Relaxed structures: Ni5S5O3

In Ni5S5O3, every Ni atom was replaced by Pd or Pt. Each began in the structure of Ni5S5O3, and the atoms and the lattice relaxed within its symmetry.

Ni5S5O3 (Cm), relaxed in HSEsol:
{"group": "Cm", "cell": {"a": 9.93, "b": 6.239, "c": 5.289, "beta": 94.49}, "sites": [["Ni", "2a", 0.0107, 0, 0.0247], ["Ni", "2a", 0.203, 0.5, 0.9282], ["Ni", "2a", 0.2632, 0, 0.9802], ["Ni", "4b", 0.0067, 0.2441, 0.4947], ["O", "2a", 0.0699, 0.5, 0.6338], ["O", "2a", 0.1067, 0, 0.7373], ["O", "2a", 0.4391, 0.5, 0.3358], ["S", "2a", 0.3756, 0, 0.3457], ["S", "4b", 0.1511, 0.2573, 0.1914], ["S", "4b", 0.358, 0.2816, 0.8211]]}

Pd5S5O3 (Cm), relaxed in PBEsol:
{"group": "Cm", "cell": {"a": 11.228, "b": 6.59, "c": 5.686, "beta": 94.36}, "sites": [["O", "2a", 0.082, 0.5, 0.3665], ["O", "2a", 0.0875, 0, 0.3311], ["O", "2a", 0.4313, 0.5, 0.6558], ["Pd", "2a", 0.0062, 0, 0.9959], ["Pd", "2a", 0.211, 0.5, 0.0963], ["Pd", "2a", 0.2839, 0, 0.9476], ["Pd", "4b", 0.0044, 0.2464, 0.4973], ["S", "2a", 0.3792, 0, 0.5986], ["S", "4b", 0.1352, 0.2452, 0.8478], ["S", "4b", 0.3699, 0.2712, 0.1591]]}

Pt5S5O3 (Cm), relaxed in PBEsol:
{"group": "Cm", "cell": {"a": 11.959, "b": 6.602, "c": 5.785, "beta": 102.53}, "sites": [["O", "2a", 0.0668, 0, 0.3552], ["O", "2a", 0.4197, 0.5, 0.639], ["O", "2a", 0.4313, 0, 0.618], ["Pt", "2a", 0.2217, 0.5, 0.0693], ["Pt", "2a", 0.2672, 0, 0.9451], ["Pt", "2a", 0.4948, 0.5, 0.995], ["Pt", "4b", 0.4991, 0.2508, 0.4955], ["S", "2a", 0.1143, 0.5, 0.3985], ["S", "4b", 0.1214, 0.2302, 0.8668], ["S", "4b", 0.3716, 0.2677, 0.1277]]}

Pt5S5O3 (Cm), relaxed in HSEsol:
{"group": "Cm", "cell": {"a": 12.292, "b": 6.532, "c": 5.758, "beta": 105.57}, "sites": [["O", "2a", 0.0669, 0.5, 0.3844], ["O", "2a", 0.0756, 0, 0.3559], ["O", "2a", 0.4362, 0.5, 0.6315], ["Pt", "2a", 0.0024, 0, 0.9978], ["Pt", "2a", 0.2366, 0.5, 0.0569], ["Pt", "2a", 0.2671, 0, 0.9454], ["Pt", "4b", 0.0021, 0.2489, 0.4986], ["S", "2a", 0.4031, 0, 0.6252], ["S", "4b", 0.1245, 0.2323, 0.8816], ["S", "4b", 0.3795, 0.2703, 0.1212]]}

Pd5S5O3 (Cm), held on the lattice of Ni5S5O3, relaxed in r2SCAN:
{"group": "Cm", "cell": {"a": 10.339, "b": 6.247, "c": 5.312, "beta": 94.26}, "sites": [["O", "2a", 0.0874, 0.5, 0.6427], ["O", "2a", 0.1119, 0, 0.6998], ["O", "2a", 0.4086, 0.5, 0.3177], ["Pd", "2a", 0.0098, 0, 0.0138], ["Pd", "2a", 0.2111, 0.5, 0.9552], ["Pd", "2a", 0.2713, 0, 0.9782], ["Pd", "4b", 0.0012, 0.2448, 0.4948], ["S", "2a", 0.3632, 0, 0.3637], ["S", "4b", 0.1559, 0.2515, 0.22], ["S", "4b", 0.3613, 0.2786, 0.7997]]}

Pd5S5O3 (Cm), held on the lattice of Ni5S5O3, relaxed in PBEsol:
{"group": "Cm", "cell": {"a": 10.086, "b": 6.256, "c": 5.287, "beta": 94.03}, "sites": [["O", "2a", 0.1007, 0.5, 0.6067], ["O", "2a", 0.113, 0, 0.7038], ["O", "2a", 0.4054, 0.5, 0.3287], ["Pd", "2a", 0.0093, 0, 0.0224], ["Pd", "2a", 0.1934, 0.5, 0.9534], ["Pd", "2a", 0.2762, 0, 0.9747], ["Pd", "4b", 0.0019, 0.2439, 0.4969], ["S", "2a", 0.3599, 0, 0.37], ["S", "4b", 0.1621, 0.2486, 0.225], ["S", "4b", 0.357, 0.287, 0.7982]]}

Pd5S5O3 (Cm), held on the lattice of Ni5S5O3, relaxed in HSEsol:
{"group": "Cm", "cell": {"a": 9.935, "b": 6.237, "c": 5.29, "beta": 94.52}, "sites": [["O", "2a", 0.0919, 0.5, 0.6165], ["O", "2a", 0.1125, 0, 0.7072], ["O", "2a", 0.4113, 0.5, 0.3245], ["Pd", "2a", 0.0097, 0, 0.0185], ["Pd", "2a", 0.1987, 0.5, 0.9577], ["Pd", "2a", 0.2747, 0, 0.9772], ["Pd", "4b", 0.002, 0.2436, 0.4948], ["S", "2a", 0.3618, 0, 0.3661], ["S", "4b", 0.1611, 0.2502, 0.2237], ["S", "4b", 0.3566, 0.2851, 0.7976]]}
